Relaxed point defects in CuSb (P63/mmc)

Each is one defect in a periodic cell, named by the atoms that it adds and removes. Nearby atoms may have rearranged, and its site needn't be the most stable one. Unless it was free, the lattice is the bulk crystal's, which may come from another functional.

One Cu vacancy (Cu23Sb24), relaxed in PBEsol:
47
Lattice="8.3156 0 -5.0322 -4.1578 7.2015 -5.0322 4.1578 7.2015 5.0322" pbc="T T T"
Cu 4.158 7.202 -7.576
Sb 4.168 4.801 -6.29
Sb 2.074 8.394 -6.29
Sb 6.232 8.411 -6.29
Cu 2.079 3.601 -5.032
Cu 6.247 3.57 -5.03
Cu -0.032 7.208 -5.03
Cu 4.158 7.202 -5.032
Cu 6.259 10.826 -5.03
Sb 8.318 2.327 -3.794
Sb 4.153 2.395 -3.766
Sb -2.144 6.037 -3.794
Sb 2.067 5.999 -3.769
Sb 6.245 5.992 -3.769
Sb -0.003 9.609 -3.766
Sb 4.162 9.614 -3.769
Sb 8.323 9.601 -3.766
Sb 6.3 13.241 -3.794
Cu 4.158 0 -2.516
Cu -2.079 3.601 -2.516
Cu 2.08 3.582 -2.514
Cu 6.253 3.592 -2.518
Cu -0.016 7.191 -2.518
Cu 4.158 7.202 -2.516
Cu 8.331 7.212 -2.514
Cu 2.062 10.811 -2.514
Cu 6.236 10.821 -2.518
Sb -0.007 4.802 -1.266
Sb 4.154 4.79 -1.263
Sb 8.318 4.794 -1.266
Sb 2.071 8.411 -1.263
Sb 6.249 8.404 -1.263
Sb 4.163 12.008 -1.266
Sb 2.016 1.162 -1.238
Sb 10.459 8.367 -1.238
Sb -0.002 12.076 -1.238
Cu 2.057 3.577 -0.003
Cu 6.237 3.601 0
Cu 0 7.202 0
Cu 4.158 7.202 -0.001
Cu 8.347 7.195 -0.003
Cu 2.069 10.833 -0.003
Sb 2.083 5.993 1.258
Sb 6.242 6.01 1.258
Sb 4.148 9.603 1.258
Cu 2.079 3.601 2.516
Cu 4.158 7.202 2.544

One Sb vacancy (Cu24Sb23), relaxed in PBEsol:
47
Lattice="8.3156 0 -5.0322 -4.1578 7.2015 -5.0322 4.1578 7.2015 5.0322" pbc="T T T"
Cu 6.232 3.62 -7.551
Cu 4.153 7.172 -7.539
Sb 2.118 8.425 -6.367
Sb 6.197 8.424 -6.367
Sb 4.147 4.795 -6.29
Cu 6.208 3.611 -5.042
Cu 0.05 7.214 -5.042
Cu 4.172 7.188 -5.03
Cu 8.28 7.238 -5.042
Cu 6.242 10.822 -5.03
Sb 4.208 2.383 -3.776
Sb 2.094 5.993 -3.774
Sb 6.277 5.967 -3.772
Sb -2.089 6.053 -3.776
Sb -0.05 9.585 -3.772
Sb 4.158 9.602 -3.789
Sb 8.316 9.62 -3.774
Sb 6.247 13.255 -3.772
Cu 2.098 3.595 -2.519
Cu 6.214 3.62 -2.507
Cu 0.014 7.152 -2.507
Cu 4.184 7.2 -2.519
Cu 8.351 7.238 -2.507
Cu -2.051 10.813 -2.507
Cu 2.064 10.781 -2.519
Cu 6.225 10.826 -2.519
Sb 4.158 4.814 -1.258
Sb 8.316 4.756 -1.334
Sb 2.076 8.4 -1.258
Sb 6.24 8.4 -1.258
Sb 0.011 11.996 -1.258
Sb 4.158 12.006 -1.258
Sb 2.04 1.223 -1.182
Sb -0.001 4.756 -1.182
Sb 10.434 8.424 -1.182
Cu 2.102 3.62 -0.009
Cu 6.217 3.595 0.002
Cu 4.132 7.2 0.003
Cu 8.302 7.152 -0.01
Cu 2.09 10.826 0.003
Cu 6.251 10.781 0.003
Cu 0.005 14.373 -0.009
Sb 2.039 5.967 1.256
Sb 6.222 5.993 1.258
Sb 4.158 9.602 1.273
Cu 4.143 7.188 2.514
Cu 8.266 7.214 2.526
